Relaxed surfaces of Sc2ZnN (P63/mmc)

Miller indices refer to the conventional cell with roughly a = 3.2 Å, c = 13.9 Å. A slab's termination, or an adsorbate's site, needn't be the most stable one. Unless it was free, the lattice is the bulk crystal's, which may come from another functional.

A (10-11) slab (8 N, 16 Sc and 8 Zn atoms), relaxed in r2SCAN with the first 13 atoms held:
32
Lattice="3.2098 0 0 1.6049 14.4048 0 0 0 26.7323" pbc="T T F"
N 3.21 12.796 11.327
Zn 1.605 9.15 11.554
Sc 3.21 6.726 12.022
Sc 1.605 13.839 12.477
N 1.605 5.325 12.691
Sc 3.21 11.215 12.905
Sc 3.21 3.924 13.36
Zn 1.605 1.5 13.827
N 1.605 12.259 14.055
Zn 3.21 8.613 14.282
Sc 1.605 6.19 14.75
Sc 3.21 13.303 15.204
N 3.21 4.789 15.418
Sc 3.21 12.149 7.692
N 1.605 13.197 8.593
Zn 3.21 9.602 9.245
Sc 1.605 7.183 9.352
Sc 3.21 14.317 9.735
N 3.21 5.867 9.988
Sc 1.605 11.742 10.256
Sc 1.605 4.479 10.653
Zn 3.21 2.004 11.202
Sc 1.605 10.752 15.73
Zn 3.21 1.143 15.815
Sc 1.605 3.458 16.093
Zn 1.605 8.033 16.713
N 3.21 11.858 16.814
Sc 3.21 5.656 17.472
Zn 1.605 0.807 17.724
Sc 1.605 12.873 17.816
N 1.605 4.289 18.153
Sc 3.21 2.94 18.673

A (20-21) slab (16 N, 32 Sc and 16 Zn atoms), relaxed in r2SCAN with the first 28 atoms held:
64
Lattice="3.2098 0 0 1.6049 28.4044 0 0 0 27.8165" pbc="T T F"
Sc 1.605 26.439 11.6
Zn 1.605 9.915 11.837
N 3.21 20.555 11.952
Zn 3.21 2.791 12.067
Sc 1.605 14.671 12.305
Sc 3.21 7.548 12.535
N 3.21 27.588 12.644
Sc 1.605 19.225 12.752
Sc 3.21 12.101 12.983
Zn 1.605 23.981 13.22
N 1.605 6.217 13.335
Zn 3.21 16.857 13.451
Sc 3.21 0.333 13.688
Sc 3.21 21.614 13.918
N 1.605 13.25 14.027
Sc 3.21 4.886 14.135
Sc 3.21 26.167 14.366
Zn 3.21 9.643 14.603
N 1.605 20.283 14.718
Zn 1.605 2.519 14.834
Sc 3.21 14.399 15.071
Sc 1.605 7.276 15.301
N 1.605 27.316 15.41
Sc 3.21 18.953 15.519
Sc 1.605 11.829 15.749
Zn 3.21 23.709 15.986
N 3.21 5.945 16.102
Zn 1.605 16.585 16.217
Sc 3.21 12.548 7.714
N 1.605 13.68 8.503
Sc 3.21 22.099 8.541
Sc 3.21 26.666 8.992
N 1.605 20.805 9.194
Zn 1.605 24.335 9.26
Zn 3.21 10.171 9.518
Sc 3.21 14.916 9.527
Sc 1.605 7.769 9.834
N 1.605 27.815 9.88
Sc 3.21 19.48 9.978
Sc 1.605 12.401 10.302
N 3.21 6.518 10.587
Zn 1.605 17.103 10.774
Sc 1.605 0.558 10.906
Sc 1.605 21.817 11.157
Zn 3.21 24.15 11.194
N 3.21 13.561 11.281
Sc 1.605 5.194 11.374
Sc 1.605 0.014 16.43
Sc 1.605 21.319 16.671
Zn 3.21 2.323 16.839
N 3.21 13.034 16.76
Sc 1.605 4.662 16.886
Zn 1.605 9.261 17.128
Sc 1.605 25.908 17.149
N 3.21 20.009 17.471
Sc 1.605 14.021 17.765
Sc 3.21 6.958 18.08
Zn 3.21 16.385 18.168
Sc 1.605 18.774 18.214
N 3.21 27.059 18.169
Zn 1.605 2.122 18.765
N 1.605 5.651 18.869
Sc 1.605 28.204 19.057
Sc 3.21 4.345 19.499

A (0001) slab (6 N, 12 Sc and 6 Zn atoms), relaxed in r2SCAN with the first 9 atoms held:
24
Lattice="5.5595 0 0 2.7797 4.8146 0 0 0 26.7465" pbc="T T F"
N 0 0 10.984
N 2.78 1.605 10.984
N 5.559 3.21 10.984
Sc 1.853 0 12.229
Sc 4.633 1.605 12.229
Sc 1.853 3.21 12.229
Zn 3.706 0 14.517
Zn 0.927 1.605 14.517
Zn 3.706 3.21 14.517
Zn 1.085 0 7.497
Zn 5.017 2.27 7.497
Zn 2.237 2.545 7.497
Sc 3.706 0 9.665
Sc 0.927 1.605 9.792
Sc 3.706 3.21 9.792
Sc 1.854 0 16.842
Sc 4.633 1.604 16.842
Sc 7.412 3.21 16.842
N 5.558 0 18.078
N 2.78 1.604 18.078
N 5.56 3.211 18.078
Sc 3.706 0 19.306
Sc 0.927 1.605 19.304
Sc 3.706 3.21 19.304
